Relaxed structures from a DFT study of these cases:
- tricarbonyl(trimethylenemethane)ruthenium adsorbed on a full inhibitor layer of pyrrole (bound by pyrrole → C4H4N* + ½ H2; 3.9 per nm²) on bare TiN(100)
- the reaction Ru(tmm)(CO)3 → Ru(tmm)(CO)2* + CO* (Ru(tmm)(CO)3 = tricarbonyl(trimethylenemethane)ruthenium) at a full inhibitor layer of pyrrole (bound by pyrrole → C4H4N* + ½ H2; 3.9 per nm²) on bare TiN(100)
- the reaction [C4H4N]* + Ru(tmm)(CO)3 → [C4H4N]Ru(tmm)(CO)2* + CO (Ru(tmm)(CO)3 = tricarbonyl(trimethylenemethane)ruthenium) at a full inhibitor layer of pyrrole (bound by pyrrole → C4H4N* + ½ H2; 3.9 per nm²) on bare TiN(100)
- tricarbonyl(trimethylenemethane)ruthenium adsorbed on a full inhibitor layer of pyrrole (bound by pyrrole → C4H4N* + ½ H2; 3.9 per nm²), less one molecule per cell, on bare TiN(100)
- the reaction [C4H4N]* + Ru(tmm)(CO)3 → [C4H4N]Ru(tmm)(CO)2* + CO (Ru(tmm)(CO)3 = tricarbonyl(trimethylenemethane)ruthenium) at a full inhibitor layer of pyrrole (bound by pyrrole → C4H4N* + ½ H2; 3.9 per nm²), less one molecule per cell, on bare TiN(100)
- the reaction Ru(tmm)(CO)3 → Ru(tmm)(CO)2* + CO* (Ru(tmm)(CO)3 = tricarbonyl(trimethylenemethane)ruthenium) at a full inhibitor layer of pyrrole (bound by pyrrole → C4H4N* + ½ H2; 3.9 per nm²), less one molecule per cell, on bare TiN(100)

They can include metastable forms and reference structures, such as a clean host or a free molecule. Learned potentials proposed many of the starting structures, and made any amorphous part.

A slab (C35H34N87O3RuTi80), relaxed in r2SCAN+rVV10 with the first 80 atoms held:
240
Lattice="13.3585 0 0 0 13.3585 0 0 0 27.5" pbc="T T F"
N 0 0 6
N 6.679 0 6
Ti 4.676 0.668 6
Ti 11.355 0.668 6
N 2.672 1.336 6
N 9.351 1.336 6
Ti 0.668 2.004 6
Ti 7.347 2.004 6
N 5.343 2.672 6
N 12.023 2.672 6
Ti 3.34 3.34 6
Ti 10.019 3.34 6
N 1.336 4.008 6
N 8.015 4.008 6
Ti 6.011 4.676 6
Ti 12.691 4.676 6
N 4.008 5.343 6
N 10.687 5.343 6
Ti 2.004 6.011 6
Ti 8.683 6.011 6
N 0 6.679 6
N 6.679 6.679 6
Ti 4.676 7.347 6
Ti 11.355 7.347 6
N 2.672 8.015 6
N 9.351 8.015 6
Ti 0.668 8.683 6
Ti 7.347 8.683 6
N 5.343 9.351 6
N 12.023 9.351 6
Ti 3.34 10.019 6
Ti 10.019 10.019 6
N 1.336 10.687 6
N 8.015 10.687 6
Ti 6.011 11.355 6
Ti 12.691 11.355 6
N 4.008 12.023 6
N 10.687 12.023 6
Ti 2.004 12.691 6
Ti 8.683 12.691 6
Ti 0 0 8.112
Ti 6.679 0 8.112
N 4.676 0.668 8.112
N 11.355 0.668 8.112
Ti 2.672 1.336 8.112
Ti 9.351 1.336 8.112
N 0.668 2.004 8.112
N 7.347 2.004 8.112
Ti 5.343 2.672 8.112
Ti 12.023 2.672 8.112
N 3.34 3.34 8.112
N 10.019 3.34 8.112
Ti 1.336 4.008 8.112
Ti 8.015 4.008 8.112
N 6.011 4.676 8.112
N 12.691 4.676 8.112
Ti 4.008 5.343 8.112
Ti 10.687 5.343 8.112
N 2.004 6.011 8.112
N 8.683 6.011 8.112
Ti 0 6.679 8.112
Ti 6.679 6.679 8.112
N 4.676 7.347 8.112
N 11.355 7.347 8.112
Ti 2.672 8.015 8.112
Ti 9.351 8.015 8.112
N 0.668 8.683 8.112
N 7.347 8.683 8.112
Ti 5.343 9.351 8.112
Ti 12.023 9.351 8.112
N 3.34 10.019 8.112
N 10.019 10.019 8.112
Ti 1.336 10.687 8.112
Ti 8.015 10.687 8.112
N 6.011 11.355 8.112
N 12.691 11.355 8.112
Ti 4.008 12.023 8.112
Ti 10.687 12.023 8.112
N 2.004 12.691 8.112
N 8.683 12.691 8.112
Ti 4.671 0.7 10.244
Ti 11.354 0.668 10.229
Ti 0.668 2.001 10.209
Ti 7.34 1.999 10.222
Ti 3.349 3.329 10.228
Ti 10.004 3.308 10.241
N 8.015 4.007 10.246
Ti 6.003 4.637 10.232
Ti 12.677 4.698 10.235
N 4.013 5.349 10.247
Ti 1.998 6.022 10.201
Ti 8.7 6.026 10.208
N 0.002 6.687 10.249
N 6.68 6.666 10.248
Ti 4.69 7.38 10.24
Ti 11.365 7.355 10.222
Ti 0.664 8.693 10.238
Ti 7.353 8.678 10.217
N 12.027 9.359 10.247
Ti 3.328 10.015 10.232
Ti 10.024 9.997 10.23
N 8.019 10.691 10.243
Ti 5.996 11.32 10.23
Ti 12.718 11.356 10.23
N 10.691 12.016 10.244
Ti 1.988 12.684 10.227
Ti 8.691 12.72 10.222
N 6.669 13.348 10.244
N 13.354 0.004 10.255
N 2.665 1.335 10.263
N 9.349 1.334 10.256
N 5.34 2.667 10.257
N 12.019 2.679 10.251
N 1.335 4.016 10.252
N 10.682 5.338 10.258
N 2.673 8.015 10.255
N 9.358 8.013 10.258
N 5.345 9.348 10.254
N 1.34 10.687 10.26
N 4.004 12.028 10.254
Ti 6.676 -0.001 12.238
N 0.661 2.072 12.235
Ti 8.007 3.989 12.246
Ti 4.019 5.334 12.241
N 8.662 5.971 12.245
Ti 8.016 10.674 12.239
Ti 10.686 12.026 12.234
N 11.352 0.661 12.329
Ti 2.64 1.364 12.32
N 7.339 1.995 12.306
Ti 12.019 2.671 12.262
N 3.319 3.351 12.345
Ti 1.325 4.043 12.27
Ti 10.667 5.347 12.313
N 2.039 6.005 12.256
Ti 6.7 6.673 12.252
N 11.378 7.355 12.281
Ti 2.672 8.003 12.283
N 0.674 8.698 12.314
N 7.379 8.668 12.299
Ti 12.028 9.356 12.304
N 3.348 10.006 12.315
N 6.014 11.362 12.344
Ti 4 12.016 12.265
N 2.001 12.699 12.269
N 8.675 12.666 12.319
N 4.662 0.658 12.372
N 10.008 3.333 12.383
N 6.013 4.674 12.361
N 12.673 4.683 12.357
Ti 13.356 6.683 12.388
N 4.683 7.336 12.376
Ti 9.373 8.026 12.406
Ti 5.363 9.346 12.444
N 10.013 10.021 12.371
N 12.695 11.369 12.38
Ti -0.001 13.346 12.401
Ti 9.338 1.311 12.478
Ti 5.326 2.659 12.492
Ti 1.339 10.699 12.484
N 0.3 0.537 14.375
N 0.465 6.622 14.425
N 9.462 7.413 14.418
N 9.177 1.072 14.499
N 5.301 2.641 14.524
O 12.003 9.194 14.529
N 5.628 9.403 14.481
N 1.63 10.88 14.513
H 2.408 0.175 14.576
H 11.356 6.405 14.596
H 3.775 10.645 14.58
C 1.597 0.883 14.718
H 0.058 4.549 14.728
C 10.28 6.325 14.7
H 1.427 8.516 14.772
H 6.721 11.231 14.793
H 9.626 12.344 14.81
H 11.762 1.336 14.945
H 5.39 4.744 14.921
C 0.738 5.366 14.912
C 1.463 7.443 14.913
H 7.436 7.831 14.907
H 5.162 0.543 14.956
C 12.841 1.425 15.012
H 8.546 3.047 15.019
C 8.245 7.115 14.956
H 4.648 7.587 14.988
C 2.901 11.059 15.055
C 6.338 10.319 15.23
C 5.296 3.752 15.339
H 13.051 11.322 15.286
C 9.378 13.297 15.263
C 5.205 1.546 15.356
C 8.815 2.066 15.378
C 9.572 5.375 15.432
C 5.209 8.43 15.356
C 0.749 11.272 15.487
C 1.584 1.959 15.601
C 8.263 5.87 15.583
C 1.869 5.382 15.715
C 2.324 6.714 15.725
C 12.026 8.9 15.652
C 0.234 2.304 15.793
H 9.983 4.468 15.848
H 2.46 2.374 16.077
H 7.447 5.401 16.112
H 2.298 4.549 16.247
H 3.133 7.12 16.309
C 2.799 11.534 16.349
H 13.199 3.066 16.448
C 9.166 0.22 16.595
C 5.626 8.722 16.638
C 6.355 9.933 16.557
C 1.423 11.671 16.625
C 8.797 1.588 16.667
C 5.145 1.953 16.67
C 5.195 3.371 16.661
H 9.282 9.377 16.762
H 3.629 11.721 17.013
H 10.894 11.221 17.18
H 6.822 10.472 17.367
H 9.241 12.884 17.418
H 5.075 1.307 17.532
H 8.516 2.143 17.549
H 5.171 4.031 17.515
C 11.982 6.66 17.497
H 5.43 8.138 17.525
Ru 11.923 8.58 17.499
H 0.969 12.035 17.534
O 12.028 5.518 17.55
C 9.701 8.865 17.62
H 9.168 7.977 17.939
C 0.43 8.757 17.959
C 11.27 10.654 18.024
O 1.516 8.843 18.297
C 10.465 9.605 18.573
H 11.964 11.176 18.671
C 11.112 8.82 19.579
H 10.608 7.938 19.955
H 11.796 9.307 20.262

A slab (C35H34N87O3RuTi80), relaxed in r2SCAN+rVV10 with the first 80 atoms held:
240
Lattice="13.3585 0 0 0 13.3585 0 0 0 27.5" pbc="T T F"
N 0 0 6
N 6.679 0 6
Ti 4.676 0.668 6
Ti 11.355 0.668 6
N 2.672 1.336 6
N 9.351 1.336 6
Ti 0.668 2.004 6
Ti 7.347 2.004 6
N 5.343 2.672 6
N 12.023 2.672 6
Ti 3.34 3.34 6
Ti 10.019 3.34 6
N 1.336 4.008 6
N 8.015 4.008 6
Ti 6.011 4.676 6
Ti 12.691 4.676 6
N 4.008 5.343 6
N 10.687 5.343 6
Ti 2.004 6.011 6
Ti 8.683 6.011 6
N 0 6.679 6
N 6.679 6.679 6
Ti 4.676 7.347 6
Ti 11.355 7.347 6
N 2.672 8.015 6
N 9.351 8.015 6
Ti 0.668 8.683 6
Ti 7.347 8.683 6
N 5.343 9.351 6
N 12.023 9.351 6
Ti 3.34 10.019 6
Ti 10.019 10.019 6
N 1.336 10.687 6
N 8.015 10.687 6
Ti 6.011 11.355 6
Ti 12.691 11.355 6
N 4.008 12.023 6
N 10.687 12.023 6
Ti 2.004 12.691 6
Ti 8.683 12.691 6
Ti 0 0 8.112
Ti 6.679 0 8.112
N 4.676 0.668 8.112
N 11.355 0.668 8.112
Ti 2.672 1.336 8.112
Ti 9.351 1.336 8.112
N 0.668 2.004 8.112
N 7.347 2.004 8.112
Ti 5.343 2.672 8.112
Ti 12.023 2.672 8.112
N 3.34 3.34 8.112
N 10.019 3.34 8.112
Ti 1.336 4.008 8.112
Ti 8.015 4.008 8.112
N 6.011 4.676 8.112
N 12.691 4.676 8.112
Ti 4.008 5.343 8.112
Ti 10.687 5.343 8.112
N 2.004 6.011 8.112
N 8.683 6.011 8.112
Ti 0 6.679 8.112
Ti 6.679 6.679 8.112
N 4.676 7.347 8.112
N 11.355 7.347 8.112
Ti 2.672 8.015 8.112
Ti 9.351 8.015 8.112
N 0.668 8.683 8.112
N 7.347 8.683 8.112
Ti 5.343 9.351 8.112
Ti 12.023 9.351 8.112
N 3.34 10.019 8.112
N 10.019 10.019 8.112
Ti 1.336 10.687 8.112
Ti 8.015 10.687 8.112
N 6.011 11.355 8.112
N 12.691 11.355 8.112
Ti 4.008 12.023 8.112
Ti 10.687 12.023 8.112
N 2.004 12.691 8.112
N 8.683 12.691 8.112
Ti 4.672 0.698 10.243
Ti 11.358 0.656 10.226
Ti 0.674 2.006 10.206
Ti 7.34 1.998 10.232
N 12.024 2.678 10.246
Ti 3.351 3.328 10.228
Ti 10.01 3.321 10.233
N 8.015 4.004 10.248
Ti 6.005 4.636 10.235
Ti 12.683 4.702 10.225
N 4.012 5.348 10.245
N 10.682 5.342 10.249
Ti 1.997 6.022 10.2
Ti 8.695 6.023 10.201
N 0.001 6.69 10.248
N 6.678 6.666 10.247
Ti 4.689 7.379 10.235
Ti 11.362 7.356 10.225
Ti 0.658 8.697 10.241
Ti 7.352 8.678 10.22
Ti 3.327 10.015 10.23
Ti 10.027 10.01 10.244
N 8.017 10.686 10.248
Ti 5.998 11.32 10.239
Ti 12.704 11.356 10.242
Ti 1.985 12.679 10.229
Ti 8.691 12.708 10.211
N 13.357 0.004 10.253
N 2.667 1.332 10.263
N 9.353 1.335 10.264
N 5.343 2.666 10.26
N 1.338 4.018 10.251
N 2.67 8.016 10.253
N 9.357 8.015 10.263
N 5.343 9.348 10.253
N 12.023 9.359 10.255
N 1.334 10.688 10.262
N 4.005 12.027 10.253
N 10.687 12.017 10.254
N 6.672 13.348 10.251
N 0.673 2.074 12.235
Ti 4.021 5.336 12.238
N 8.659 5.972 12.224
N 11.371 0.679 12.296
Ti 2.637 1.362 12.315
N 7.354 1.996 12.335
Ti 12.04 2.682 12.251
N 3.32 3.352 12.344
Ti 1.335 4.048 12.275
Ti 8.005 3.991 12.255
N 12.672 4.685 12.341
Ti 10.662 5.339 12.3
N 2.04 6.012 12.252
Ti 6.701 6.67 12.253
N 11.374 7.352 12.286
Ti 2.664 8.005 12.273
N 0.669 8.697 12.322
N 7.374 8.665 12.305
Ti 12.021 9.361 12.317
N 3.342 10.009 12.318
Ti 8.009 10.666 12.25
Ti 4.008 12.015 12.257
Ti 10.654 12.031 12.298
N 2.004 12.696 12.275
N 8.649 12.666 12.259
Ti 6.697 13.357 12.255
N 4.663 0.653 12.366
Ti 9.389 1.345 12.416
N 10.018 3.331 12.379
N 6.013 4.671 12.368
Ti 13.348 6.681 12.384
N 4.676 7.33 12.358
Ti 9.373 8.018 12.403
Ti 5.349 9.326 12.439
N 10.004 10.016 12.383
N 6.011 11.353 12.363
N 12.689 11.372 12.392
Ti 13.353 13.352 12.39
Ti 5.319 2.652 12.481
Ti 1.335 10.699 12.491
N 0.259 0.565 14.376
N 0.435 6.558 14.419
N 9.451 7.324 14.427
N 9.518 0.772 14.462
N 5.224 2.597 14.529
N 5.535 9.236 14.481
N 1.569 10.846 14.526
H 2.335 0.073 14.613
C 10.215 6.184 14.648
H 11.298 6.233 14.577
O 11.942 9.161 14.571
H 11.177 12.758 14.566
H 0.105 4.461 14.65
H 3.702 10.555 14.651
C 10.109 12.899 14.717
C 1.565 0.82 14.761
C 0.763 5.292 14.849
H 1.325 8.471 14.832
H 6.559 11.073 14.83
H 4.987 0.506 14.942
H 11.772 1.521 14.883
H 5.38 4.689 14.942
C 8.214 7.045 14.921
H 4.617 7.37 14.926
H 7.439 7.798 14.91
C 12.85 1.516 14.989
H 7.621 1.574 15.018
C 1.391 7.397 14.951
C 8.288 0.724 15.051
C 2.82 10.949 15.127
H 12.974 11.314 15.239
C 9.446 5.209 15.286
C 5.147 8.22 15.32
C 6.201 10.152 15.26
C 5.07 1.501 15.352
C 5.26 3.698 15.354
C 8.16 5.754 15.452
C 0.661 11.233 15.479
C 9.246 12.098 15.456
C 1.601 1.892 15.649
H 9.798 4.247 15.635
C 1.887 5.324 15.663
C 2.279 6.673 15.737
C 11.935 8.85 15.689
C 8.078 12.856 15.672
C 0.275 2.328 15.804
H 9.448 11.096 15.805
H 7.319 5.289 15.942
H 2.488 2.248 16.151
H 2.348 4.486 16.161
H 7.209 12.582 16.25
H 3.068 7.093 16.338
H 13.276 3.116 16.449
C 2.682 11.381 16.431
C 5.543 8.489 16.614
C 6.226 9.73 16.576
C 5.034 1.897 16.672
C 5.148 3.311 16.675
C 1.299 11.564 16.656
H 9.152 9.142 17.008
H 3.488 11.509 17.138
O 12.031 5.347 17.345
C 11.974 6.489 17.355
H 6.668 10.254 17.41
H 4.921 1.249 17.527
H 5.149 3.965 17.535
H 5.367 7.87 17.481
Ru 11.865 8.395 17.519
H 10.719 11.024 17.602
H 0.821 11.909 17.56
C 9.643 8.557 17.776
H 9.166 7.614 18.014
C 0.372 8.614 17.95
O 1.455 8.722 18.292
C 11.159 10.361 18.336
C 10.423 9.215 18.778
H 11.865 10.816 19.02
C 11.152 8.341 19.644
H 10.704 7.396 19.927
H 11.85 8.77 20.351

A slab (C28H28N87Ti80), relaxed in r2SCAN+rVV10 with the first 80 atoms held:
223
Lattice="13.3585 0 0 0 13.3585 0 0 0 25" pbc="T T F"
N 0 0 6
N 6.679 0 6
Ti 4.676 0.668 6
Ti 11.355 0.668 6
N 2.672 1.336 6
N 9.351 1.336 6
Ti 0.668 2.004 6
Ti 7.347 2.004 6
N 5.343 2.672 6
N 12.023 2.672 6
Ti 3.34 3.34 6
Ti 10.019 3.34 6
N 1.336 4.008 6
N 8.015 4.008 6
Ti 6.011 4.676 6
Ti 12.691 4.676 6
N 4.008 5.343 6
N 10.687 5.343 6
Ti 2.004 6.011 6
Ti 8.683 6.011 6
N 0 6.679 6
N 6.679 6.679 6
Ti 4.676 7.347 6
Ti 11.355 7.347 6
N 2.672 8.015 6
N 9.351 8.015 6
Ti 0.668 8.683 6
Ti 7.347 8.683 6
N 5.343 9.351 6
N 12.023 9.351 6
Ti 3.34 10.019 6
Ti 10.019 10.019 6
N 1.336 10.687 6
N 8.015 10.687 6
Ti 6.011 11.355 6
Ti 12.691 11.355 6
N 4.008 12.023 6
N 10.687 12.023 6
Ti 2.004 12.691 6
Ti 8.683 12.691 6
Ti 0 0 8.112
Ti 6.679 0 8.112
N 4.676 0.668 8.112
N 11.355 0.668 8.112
Ti 2.672 1.336 8.112
Ti 9.351 1.336 8.112
N 0.668 2.004 8.112
N 7.347 2.004 8.112
Ti 5.343 2.672 8.112
Ti 12.023 2.672 8.112
N 3.34 3.34 8.112
N 10.019 3.34 8.112
Ti 1.336 4.008 8.112
Ti 8.015 4.008 8.112
N 6.011 4.676 8.112
N 12.691 4.676 8.112
Ti 4.008 5.343 8.112
Ti 10.687 5.343 8.112
N 2.004 6.011 8.112
N 8.683 6.011 8.112
Ti 0 6.679 8.112
Ti 6.679 6.679 8.112
N 4.676 7.347 8.112
N 11.355 7.347 8.112
Ti 2.672 8.015 8.112
Ti 9.351 8.015 8.112
N 0.668 8.683 8.112
N 7.347 8.683 8.112
Ti 5.343 9.351 8.112
Ti 12.023 9.351 8.112
N 3.34 10.019 8.112
N 10.019 10.019 8.112
Ti 1.336 10.687 8.112
Ti 8.015 10.687 8.112
N 6.011 11.355 8.112
N 12.691 11.355 8.112
Ti 4.008 12.023 8.112
Ti 10.687 12.023 8.112
N 2.004 12.691 8.112
N 8.683 12.691 8.112
Ti 4.68 0.701 10.235
Ti 11.359 0.658 10.227
Ti 0.667 2.007 10.22
Ti 7.342 2.001 10.227
Ti 3.347 3.334 10.228
Ti 10.016 3.325 10.24
N 8.018 4.006 10.249
Ti 6.006 4.638 10.236
Ti 12.684 4.692 10.225
N 4.013 5.351 10.246
Ti 1.994 6.014 10.2
Ti 8.693 6.027 10.206
N 6.678 6.668 10.248
Ti 11.356 7.339 10.219
Ti 4.69 7.382 10.234
N 2.673 8.015 10.248
Ti 0.671 8.69 10.226
Ti 7.354 8.677 10.224
N 12.023 9.357 10.247
Ti 3.326 10.021 10.226
Ti 10.012 10.01 10.236
N 8.015 10.686 10.248
Ti 6.002 11.317 10.236
Ti 12.71 11.371 10.226
N 4.005 12.03 10.249
Ti 1.98 12.679 10.229
Ti 8.689 12.709 10.206
N 6.673 13.349 10.248
N 13.357 0.008 10.257
N 2.667 1.332 10.258
N 9.353 1.337 10.262
N 5.343 2.669 10.257
N 12.024 2.674 10.255
N 1.337 4.014 10.254
N 10.682 5.338 10.254
N 0 6.686 10.251
N 9.358 8.016 10.266
N 5.342 9.35 10.254
N 1.334 10.687 10.254
N 10.686 12.016 10.253
Ti 4.021 5.338 12.24
N 2.045 6.022 12.24
N 8.661 5.98 12.244
Ti 12.031 9.359 12.241
Ti 4.011 12.021 12.235
N 8.647 12.661 12.247
Ti 6.696 0 12.253
N 11.358 0.671 12.29
Ti 2.649 1.358 12.276
N 7.354 1.998 12.329
N 0.687 2.055 12.276
Ti 12.039 2.67 12.278
N 3.324 3.353 12.341
Ti 8.006 3.991 12.254
Ti 1.342 4.051 12.305
N 12.664 4.677 12.318
Ti 10.659 5.341 12.312
Ti 6.702 6.679 12.253
N 11.385 7.362 12.298
Ti 2.662 8.008 12.26
N 0.66 8.677 12.312
N 7.372 8.67 12.316
N 3.333 10.023 12.334
Ti 8.008 10.667 12.253
Ti 10.648 12.028 12.296
N 2.006 12.693 12.322
N 4.668 0.655 12.359
Ti 9.378 1.343 12.415
N 10.015 3.33 12.392
N 6.015 4.674 12.367
Ti 13.344 6.671 12.394
N 4.676 7.336 12.355
Ti 9.387 8.025 12.425
N 10.017 10.014 12.388
N 6.009 11.356 12.359
N 12.68 11.365 12.353
Ti 13.346 13.352 12.421
Ti 5.323 2.655 12.476
Ti 5.335 9.336 12.452
Ti 1.331 10.698 12.479
N 0.025 0.502 14.429
N 9.446 0.744 14.442
N 0.412 6.327 14.416
N 9.513 7.389 14.445
N 5.238 2.607 14.519
H 0.255 4.186 14.527
N 5.446 9.261 14.488
N 1.272 10.634 14.5
H 11.339 6.261 14.605
H 11.142 12.782 14.597
H 11.57 1.622 14.725
C 0.885 5.051 14.685
C 10.256 6.235 14.679
C 10.067 12.891 14.725
H 4.746 0.563 14.932
C 12.631 1.549 14.929
H 5.67 4.659 14.925
H 4.695 7.311 14.898
H 12.522 10.752 14.878
H 6.29 11.18 14.873
H 1.999 13.187 14.877
C 1.257 0.598 15.029
C 8.212 0.677 15.026
H 7.528 1.513 14.978
C 1.294 7.187 15.013
C 8.281 7.159 14.981
H 7.523 7.929 14.965
H 1.127 8.255 14.989
H 3.363 10.447 14.958
C 4.938 1.543 15.342
C 5.427 3.694 15.343
C 5.127 8.207 15.31
C 5.984 10.238 15.295
C 2.358 10.512 15.346
C 0.148 10.611 15.299
C 9.476 5.302 15.366
C 2.039 5.115 15.46
C 9.226 12.088 15.488
C 8.211 5.888 15.551
H 9.809 4.342 15.734
C 2.299 6.482 15.669
C 8.038 12.821 15.68
C 1.284 1.662 15.921
C 0.007 2.254 15.872
H 2.595 4.276 15.852
H 9.466 11.116 15.895
H 7.375 5.465 16.084
H 3.077 6.919 16.272
H 7.183 12.545 16.275
H 2.118 1.934 16.549
H 13.009 3.079 16.47
C 5.446 8.509 16.618
C 6 9.812 16.609
C 0.511 10.48 16.622
C 4.954 1.943 16.662
C 5.264 3.326 16.663
C 1.928 10.422 16.652
H 4.765 1.315 17.519
H 5.354 3.972 17.524
H 5.306 7.868 17.476
H 2.562 10.314 17.518
H 6.361 10.37 17.459
H 13.198 10.443 17.465

A slab (C35H34N87O3RuTi80), relaxed in r2SCAN+rVV10 with the first 80 atoms held:
240
Lattice="13.3585 0 0 0 13.3585 0 0 0 27.5" pbc="T T F"
N 0 0 6
N 6.679 0 6
Ti 4.676 0.668 6
Ti 11.355 0.668 6
N 2.672 1.336 6
N 9.351 1.336 6
Ti 0.668 2.004 6
Ti 7.347 2.004 6
N 5.343 2.672 6
N 12.023 2.672 6
Ti 3.34 3.34 6
Ti 10.019 3.34 6
N 1.336 4.008 6
N 8.015 4.008 6
Ti 6.011 4.676 6
Ti 12.691 4.676 6
N 4.008 5.343 6
N 10.687 5.343 6
Ti 2.004 6.011 6
Ti 8.683 6.011 6
N 0 6.679 6
N 6.679 6.679 6
Ti 4.676 7.347 6
Ti 11.355 7.347 6
N 2.672 8.015 6
N 9.351 8.015 6
Ti 0.668 8.683 6
Ti 7.347 8.683 6
N 5.343 9.351 6
N 12.023 9.351 6
Ti 3.34 10.019 6
Ti 10.019 10.019 6
N 1.336 10.687 6
N 8.015 10.687 6
Ti 6.011 11.355 6
Ti 12.691 11.355 6
N 4.008 12.023 6
N 10.687 12.023 6
Ti 2.004 12.691 6
Ti 8.683 12.691 6
Ti 0 0 8.112
Ti 6.679 0 8.112
N 4.676 0.668 8.112
N 11.355 0.668 8.112
Ti 2.672 1.336 8.112
Ti 9.351 1.336 8.112
N 0.668 2.004 8.112
N 7.347 2.004 8.112
Ti 5.343 2.672 8.112
Ti 12.023 2.672 8.112
N 3.34 3.34 8.112
N 10.019 3.34 8.112
Ti 1.336 4.008 8.112
Ti 8.015 4.008 8.112
N 6.011 4.676 8.112
N 12.691 4.676 8.112
Ti 4.008 5.343 8.112
Ti 10.687 5.343 8.112
N 2.004 6.011 8.112
N 8.683 6.011 8.112
Ti 0 6.679 8.112
Ti 6.679 6.679 8.112
N 4.676 7.347 8.112
N 11.355 7.347 8.112
Ti 2.672 8.015 8.112
Ti 9.351 8.015 8.112
N 0.668 8.683 8.112
N 7.347 8.683 8.112
Ti 5.343 9.351 8.112
Ti 12.023 9.351 8.112
N 3.34 10.019 8.112
N 10.019 10.019 8.112
Ti 1.336 10.687 8.112
Ti 8.015 10.687 8.112
N 6.011 11.355 8.112
N 12.691 11.355 8.112
Ti 4.008 12.023 8.112
Ti 10.687 12.023 8.112
N 2.004 12.691 8.112
N 8.683 12.691 8.112
Ti 4.683 0.689 10.249
Ti 11.355 0.671 10.216
N 9.345 1.329 10.248
Ti 0.658 2.009 10.217
Ti 7.334 1.997 10.217
Ti 3.348 3.338 10.222
Ti 10.015 3.311 10.241
N 8.018 4.005 10.246
Ti 6.005 4.635 10.223
Ti 12.68 4.686 10.233
N 4.013 5.352 10.244
Ti 1.993 6.016 10.196
Ti 8.696 6.027 10.208
N 0.001 6.685 10.249
N 6.682 6.671 10.246
Ti 4.693 7.377 10.235
Ti 11.367 7.355 10.218
Ti 0.669 8.693 10.233
Ti 7.36 8.703 10.241
N 12.026 9.357 10.249
Ti 3.334 10.028 10.23
Ti 10.002 9.998 10.246
N 8.017 10.691 10.218
Ti 12.719 11.352 10.229
N 10.688 12.013 10.247
Ti 1.983 12.685 10.23
Ti 8.673 12.692 10.239
N 13.354 0.005 10.255
N 2.668 1.337 10.253
N 5.338 2.666 10.254
N 12.019 2.675 10.257
N 1.334 4.015 10.255
N 10.683 5.338 10.26
N 2.676 8.016 10.252
N 9.357 8.01 10.259
N 5.346 9.351 10.26
N 1.341 10.688 10.264
Ti 6.014 11.32 10.265
N 4.008 12.031 10.264
N 6.671 13.346 10.26
Ti 8.012 3.985 12.248
Ti 4.019 5.335 12.242
N 2.044 6.016 12.236
Ti 6.703 6.676 12.247
Ti 10.691 12.022 12.229
Ti 6.676 0.011 12.283
N 11.33 0.649 12.29
Ti 2.655 1.369 12.263
N 7.32 2.011 12.281
N 0.678 2.063 12.261
Ti 12.019 2.659 12.299
N 3.317 3.358 12.323
Ti 1.328 4.051 12.295
N 6.017 4.675 12.345
N 12.667 4.675 12.334
Ti 10.67 5.342 12.305
N 8.668 5.969 12.263
N 11.381 7.346 12.284
Ti 2.669 8.001 12.267
N 7.36 8.644 12.31
N 0.681 8.69 12.326
Ti 12.043 9.348 12.311
N 3.344 10.003 12.294
N 10.051 10.007 12.348
Ti 8.022 10.656 12.329
Ti 3.995 12.026 12.296
N 1.991 12.728 12.299
N 8.691 12.684 12.307
N 4.663 0.67 12.384
Ti 9.339 1.308 12.425
N 10.012 3.33 12.381
Ti 13.353 6.675 12.386
N 4.68 7.332 12.36
Ti 9.384 8.008 12.409
N 5.999 11.359 12.385
N 12.697 11.365 12.378
Ti 13.354 13.35 12.406
Ti 5.331 2.673 12.489
Ti 5.345 9.333 12.45
Ti 1.337 10.699 12.465
N 13.304 0.58 14.39
N 8.964 1.195 14.446
N 0.438 6.437 14.418
N 9.48 7.465 14.424
H 3.866 10.8 14.402
N 5.192 2.796 14.52
O 12.087 9.193 14.541
N 5.461 9.275 14.521
C 8.379 10.499 14.458
N 1.729 10.915 14.498
H 0.193 4.312 14.582
H 7.838 12.736 14.591
H 11.316 1.332 14.666
C 0.855 5.153 14.73
H 11.395 6.507 14.661
H 2.011 0.31 14.833
C 12.367 1.496 14.84
C 10.324 6.431 14.806
H 5.938 4.771 14.873
C 1.388 7.276 14.949
H 4.854 7.263 14.854
H 7.45 7.896 14.894
H 1.269 8.351 14.904
C 3.018 11.222 14.913
C 8.022 0.355 15.009
C 1.123 0.905 14.997
H 4.329 0.893 14.985
H 9.704 3.095 15.027
C 8.274 7.209 15.012
H 6.065 11.265 15.027
C 4.587 1.878 15.346
C 9.043 2.282 15.275
C 5.441 3.911 15.293
C 5.194 8.18 15.305
C 5.911 10.256 15.381
H 13.206 11.186 15.439
C 2.042 5.184 15.451
C 11.533 9.53 15.517
O 8.898 10.416 15.477
C 0.916 11.233 15.543
C 2.377 6.543 15.597
C 9.644 5.565 15.656
C 12.953 2.338 15.782
H 2.584 4.338 15.844
C 8.327 6.047 15.772
C 0.95 1.972 15.868
C 7.547 0.893 16.192
H 10.081 4.74 16.197
H 3.195 6.958 16.161
C 2.999 11.696 16.216
C 8.2 2.132 16.363
H 12.444 3.095 16.36
H 7.534 5.638 16.379
H 1.712 2.403 16.496
C 4.464 2.392 16.621
C 5.017 3.696 16.587
C 5.469 8.452 16.632
C 1.653 11.702 16.62
H 12.088 12.576 16.551
H 10.295 13 16.572
C 5.928 9.785 16.679
H 6.81 0.452 16.845
H 3.864 11.958 16.804
Ru 10.512 10.166 16.926
C 11.097 12.358 16.928
H 8.06 2.833 17.17
H 5.095 4.393 17.409
H 4.046 1.879 17.475
H 5.364 7.768 17.461
H 6.228 10.342 17.555
H 1.262 12.052 17.562
C 10.05 8.485 17.69
H 12.932 10.799 18.084
C 10.958 11.736 18.201
O 9.868 7.514 18.269
H 8.813 12.018 18.262
C 11.922 10.685 18.453
C 9.635 11.394 18.599
H 11.823 10.107 19.365
H 9.485 10.841 19.517
